Relaxed structures: P63/mmc Ti2AlC(0001) on Fm-3m Cs2PtCl6(111)

16 cells of Ti2AlC(0001) on 3 of Cs2PtCl6(111), with [2-1-10] along [1-21]; the film is strained by +1.9% and +1.9% in the plane and −0.9% along its normal. The learned potential PET-MAD placed the film on the substrate, for up to three pairs of terminations. DFT then relaxed up to 6 Å on each side of the interface, with the rest of the substrate held and the rest of the film rigid, and the same atoms of each slab alone.

The interface (32 Al, 32 C, 72 Cl, 24 Cs, 12 Pt and 64 Ti atoms), relaxed in r2SCAN+rVV10:
236
Lattice="0 12.4348 0 -10.7689 -6.2174 0 0 0 48" pbc="T T F"
Cs -10.764 -2.073 6.609
Cs -7.174 4.145 6.609
Cs -3.585 10.362 6.609
Cl -9.109 -5.258 6.669
Cl -7.178 -1.908 6.67
Cl -8.832 0.957 6.672
Cl -5.52 0.959 6.669
Cl -1.653 0.957 6.672
Cl -3.589 4.309 6.67
Cl -5.242 7.174 6.672
Cl -1.93 7.176 6.669
Cl 0.001 10.527 6.67
Pt -10.765 -6.215 8.018
Pt -7.175 0.002 8.018
Pt -3.586 6.219 8.018
Cl -8.827 -0.952 9.376
Cl -5.525 -0.951 9.38
Cl -7.179 1.908 9.378
Cl 0.001 1.908 9.378
Cl -9.114 5.267 9.38
Cl -5.237 5.265 9.376
Cl -1.935 5.267 9.38
Cl -3.589 8.125 9.378
Cl -1.647 11.482 9.376
Cs -7.173 -4.14 9.523
Cs -10.763 2.077 9.523
Cs -3.584 2.077 9.523
Cs -7.179 0 12.457
Cs 0 0 12.457
Cs -3.59 6.217 12.457
Cl -8.833 -3.19 12.572
Cl -5.526 -3.19 12.572
Cl -3.59 0.163 12.572
Cl -9.115 3.027 12.572
Cl -5.243 3.027 12.572
Cl -1.936 3.027 12.572
Cl -7.179 6.38 12.572
Cl 0 6.38 12.572
Cl -1.654 9.245 12.572
Pt -7.179 -4.145 13.922
Pt -3.59 2.072 13.922
Pt 0 8.29 13.922
Cl -8.833 -5.1 15.273
Cl -7.179 -2.235 15.273
Cl -9.115 1.118 15.273
Cl -5.243 1.118 15.273
Cl -1.936 1.118 15.273
Cl -3.59 3.982 15.273
Cl -5.526 7.335 15.273
Cl -1.654 7.335 15.273
Cl 0 10.2 15.273
Cs -3.59 -2.073 15.388
Cs -7.179 4.145 15.388
Cs 0 4.145 15.388
Cs -7.179 -4.145 18.319
Cs -3.59 2.072 18.319
Cs 0 8.29 18.319
Cl -9.115 -1.118 18.434
Cl -5.243 -1.118 18.434
Cl -1.936 -1.118 18.434
Cl -7.179 2.235 18.434
Cl 0 2.235 18.434
Cl -8.833 5.1 18.434
Cl -5.526 5.1 18.434
Cl -1.654 5.1 18.434
Cl -3.59 8.453 18.434
Pt -3.59 -2.073 19.784
Pt -7.179 4.145 19.784
Pt 0 4.145 19.784
Cl -9.115 -3.027 21.134
Cl -5.243 -3.027 21.134
Cl -3.59 -0.163 21.134
Cl -8.833 3.19 21.134
Cl -5.526 3.19 21.134
Cl -1.654 3.19 21.134
Cl -7.179 6.054 21.134
Cl 0 6.054 21.134
Cl -1.936 9.408 21.134
Cs -7.179 0 21.25
Cs 0 0 21.25
Cs -3.59 6.217 21.25
Cl -2.013 1.141 23.831
Cl -8.828 1.077 23.95
Cs -0.1 4.291 24.012
Cl -1.751 7.366 24.006
Cs -7.155 3.95 24.094
Cs -3.433 10.33 24.052
Cl -10.74 4.483 24.808
Cl -5.685 0.501 24.944
Cl -9.379 -5.111 25.047
Cl -3.486 4.387 25.001
Cl -7.418 -2.179 25.082
Cl -4.806 7.241 25.348
Pt -7.189 -0.357 26.447
Cs -10.574 1.623 26.426
Pt -10.693 6.071 26.443
Pt -3.216 6.077 26.544
Cs -3.173 1.611 26.617
Cs -7.171 7.862 27.211
Cl -7 1.567 27.8
Cl -1.514 4.883 27.753
Cl -1.416 10.987 27.793
Cl -8.626 -1.296 28.225
Cl -10.604 -4.74 28.325
Cl -3.015 7.773 28.276
Cl -4.973 -1.631 28.433
Cl -5.132 4.448 28.446
Cl -8.668 4.468 28.399
Ti -9.5 -3.191 30.192
Ti -6.859 -1.701 30.186
Ti -9.556 -0.108 30.216
Ti -4.166 -0.086 30.223
Ti -6.834 1.465 30.199
Ti -1.487 1.488 30.233
Ti -9.53 3.044 30.233
Ti -4.165 3.015 30.228
Ti -6.873 4.612 30.217
Ti -1.477 4.559 30.17
Ti -9.5 6.127 30.209
Ti -4.213 6.167 30.164
Ti -1.484 7.701 30.23
Ti -4.189 9.198 30.194
Ti -1.469 10.795 30.201
Ti -6.846 7.699 30.285
C -0.566 -0.084 31.249
C -3.274 4.586 31.237
C -8.647 -4.745 31.298
C -5.955 -3.202 31.32
C -8.658 -1.638 31.317
C -3.267 -1.649 31.262
C -5.961 -0.101 31.253
C -8.644 1.462 31.251
C -3.266 1.466 31.325
C -5.96 3.026 31.282
C -0.561 3.022 31.257
C -5.961 6.138 31.311
C -0.583 6.127 31.254
C -3.258 7.678 31.334
C -0.571 9.242 31.273
C -8.657 4.568 31.376
Ti -10.447 -4.748 32.436
Ti -10.458 -1.652 32.433
Ti -5.058 -1.641 32.441
Ti -7.741 -0.094 32.429
Ti -2.367 -0.086 32.446
Ti -10.443 1.462 32.446
Ti -7.744 3.011 32.449
Ti -2.366 3.023 32.449
Ti -10.458 4.585 32.446
Ti -5.059 4.579 32.44
Ti -2.376 6.114 32.424
Ti -2.373 9.246 32.445
Ti -7.765 -3.181 32.468
Ti -5.054 1.46 32.452
Ti -7.759 6.126 32.474
Ti -5.04 7.678 32.468
Al -9.546 -3.195 34.693
Al -6.854 -1.641 34.693
Al -9.546 -0.087 34.693
Al -4.162 -0.087 34.693
Al -6.854 1.468 34.693
Al -1.469 1.468 34.693
Al -9.546 3.022 34.693
Al -4.162 3.022 34.693
Al -6.854 4.577 34.693
Al -1.469 4.577 34.693
Al -9.546 6.131 34.693
Al -4.162 6.131 34.693
Al -6.854 7.685 34.693
Al -1.469 7.685 34.693
Al -4.162 9.24 34.693
Al -1.469 10.794 34.693
Ti -10.444 -4.748 36.919
Ti -7.752 -3.194 36.919
Ti -10.444 -1.64 36.919
Ti -5.06 -1.64 36.919
Ti -7.752 -0.086 36.919
Ti -2.368 -0.086 36.919
Ti -10.444 1.469 36.919
Ti -5.06 1.469 36.919
Ti -7.752 3.023 36.919
Ti -2.368 3.023 36.919
Ti -10.444 4.578 36.919
Ti -5.06 4.578 36.919
Ti -7.752 6.132 36.919
Ti -2.368 6.132 36.919
Ti -5.06 7.686 36.919
Ti -2.368 9.241 36.919
C -8.648 -4.748 38.053
C -5.956 -3.194 38.053
C -8.648 -1.64 38.053
C -3.264 -1.64 38.053
C -5.956 -0.085 38.053
C -0.571 -0.086 38.053
C -8.648 1.469 38.053
C -3.264 1.469 38.053
C -5.956 3.023 38.053
C -0.571 3.023 38.053
C -8.648 4.578 38.053
C -3.264 4.578 38.053
C -5.956 6.132 38.053
C -0.571 6.132 38.053
C -3.264 7.686 38.053
C -0.571 9.241 38.053
Ti -9.546 -3.194 39.2
Ti -6.853 -1.64 39.2
Ti -9.546 -0.086 39.2
Ti -4.161 -0.086 39.2
Ti -6.853 1.469 39.2
Ti -1.469 1.469 39.2
Ti -9.546 3.023 39.2
Ti -4.161 3.023 39.2
Ti -6.853 4.578 39.2
Ti -1.469 4.578 39.2
Ti -9.546 6.132 39.2
Ti -4.161 6.132 39.2
Ti -6.853 7.686 39.2
Ti -1.469 7.686 39.2
Ti -4.161 9.241 39.2
Ti -1.469 10.795 39.2
Al -10.435 -4.744 41.413
Al -7.742 -3.19 41.413
Al -10.435 -1.636 41.413
Al -5.05 -1.636 41.413
Al -7.742 -0.081 41.413
Al -2.358 -0.081 41.413
Al -10.435 1.473 41.413
Al -5.05 1.473 41.413
Al -7.742 3.027 41.413
Al -2.358 3.027 41.413
Al -10.435 4.582 41.413
Al -5.05 4.582 41.413
Al -7.742 6.136 41.413
Al -2.358 6.136 41.413
Al -5.05 7.69 41.413
Al -2.358 9.245 41.413

The strained slab of P63/mmc Ti2AlC(0001) alone (32 Al, 32 C and 64 Ti atoms), relaxed in r2SCAN+rVV10:
128
Lattice="0 12.4348 0 -10.7689 -6.2174 0 0 0 25.6" pbc="T T F"
Ti -9.528 -3.174 7.188
Ti -6.836 -1.62 7.188
Ti -9.528 -0.066 7.188
Ti -4.144 -0.066 7.188
Ti -6.836 1.489 7.188
Ti -1.451 1.489 7.188
Ti -9.528 3.043 7.188
Ti -4.144 3.043 7.188
Ti -6.836 4.598 7.188
Ti -1.451 4.598 7.188
Ti -9.528 6.152 7.188
Ti -4.144 6.153 7.188
Ti -6.836 7.706 7.188
Ti -1.451 7.706 7.188
Ti -4.144 9.261 7.188
Ti -1.451 10.815 7.188
C -8.629 -4.726 8.267
C -5.937 -3.171 8.267
C -8.629 -1.617 8.267
C -3.244 -1.617 8.267
C -5.937 -0.062 8.267
C -0.552 -0.063 8.267
C -8.629 1.492 8.267
C -3.245 1.491 8.267
C -5.937 3.046 8.267
C -0.552 3.046 8.267
C -8.629 4.6 8.267
C -3.245 4.6 8.267
C -5.937 6.155 8.267
C -0.552 6.155 8.267
C -3.244 7.709 8.267
C -0.552 9.264 8.267
Ti -10.423 -4.725 9.438
Ti -7.731 -3.171 9.437
Ti -10.424 -1.617 9.438
Ti -5.039 -1.616 9.437
Ti -7.731 -0.062 9.437
Ti -2.347 -0.062 9.437
Ti -10.423 1.492 9.438
Ti -5.039 1.492 9.438
Ti -7.731 3.047 9.438
Ti -2.347 3.047 9.438
Ti -10.423 4.601 9.438
Ti -5.039 4.601 9.438
Ti -7.731 6.155 9.437
Ti -2.347 6.155 9.438
Ti -5.039 7.71 9.437
Ti -2.347 9.264 9.438
Al -9.526 -3.171 11.681
Al -6.834 -1.617 11.681
Al -9.526 -0.063 11.681
Al -4.141 -0.063 11.681
Al -6.834 1.492 11.681
Al -1.449 1.492 11.681
Al -9.526 3.046 11.681
Al -4.141 3.046 11.681
Al -6.834 4.6 11.681
Al -1.449 4.6 11.681
Al -9.526 6.155 11.681
Al -4.141 6.155 11.681
Al -6.834 7.709 11.681
Al -1.449 7.709 11.681
Al -4.141 9.263 11.681
Al -1.449 10.818 11.681
Ti -10.424 -4.725 13.908
Ti -7.732 -3.17 13.908
Ti -10.424 -1.616 13.908
Ti -5.04 -1.616 13.908
Ti -7.732 -0.062 13.908
Ti -2.347 -0.062 13.908
Ti -10.424 1.493 13.908
Ti -5.04 1.493 13.908
Ti -7.732 3.047 13.908
Ti -2.347 3.047 13.908
Ti -10.424 4.601 13.908
Ti -5.04 4.601 13.908
Ti -7.732 6.156 13.908
Ti -2.347 6.156 13.908
Ti -5.04 7.71 13.908
Ti -2.347 9.264 13.908
C -8.628 -4.725 15.041
C -5.935 -3.17 15.041
C -8.628 -1.616 15.041
C -3.243 -1.616 15.041
C -5.935 -0.062 15.041
C -0.551 -0.062 15.041
C -8.628 1.493 15.041
C -3.243 1.493 15.041
C -5.935 3.047 15.041
C -0.551 3.047 15.041
C -8.628 4.601 15.041
C -3.243 4.601 15.041
C -5.935 6.156 15.041
C -0.551 6.156 15.041
C -3.243 7.71 15.041
C -0.551 9.265 15.041
Ti -9.525 -3.17 16.189
Ti -6.833 -1.616 16.189
Ti -9.525 -0.062 16.189
Ti -4.141 -0.062 16.189
Ti -6.833 1.493 16.189
Ti -1.449 1.493 16.189
Ti -9.525 3.047 16.189
Ti -4.141 3.047 16.189
Ti -6.833 4.601 16.189
Ti -1.449 4.601 16.189
Ti -9.525 6.156 16.189
Ti -4.141 6.156 16.189
Ti -6.833 7.71 16.189
Ti -1.449 7.71 16.189
Ti -4.141 9.264 16.189
Ti -1.449 10.819 16.189
Al -10.414 -4.721 18.402
Al -7.722 -3.166 18.402
Al -10.414 -1.612 18.402
Al -5.03 -1.612 18.402
Al -7.722 -0.057 18.402
Al -2.338 -0.057 18.402
Al -10.414 1.497 18.402
Al -5.03 1.497 18.402
Al -7.722 3.051 18.402
Al -2.338 3.051 18.402
Al -10.414 4.606 18.402
Al -5.03 4.606 18.402
Al -7.722 6.16 18.402
Al -2.338 6.16 18.402
Al -5.03 7.714 18.402
Al -2.338 9.269 18.402
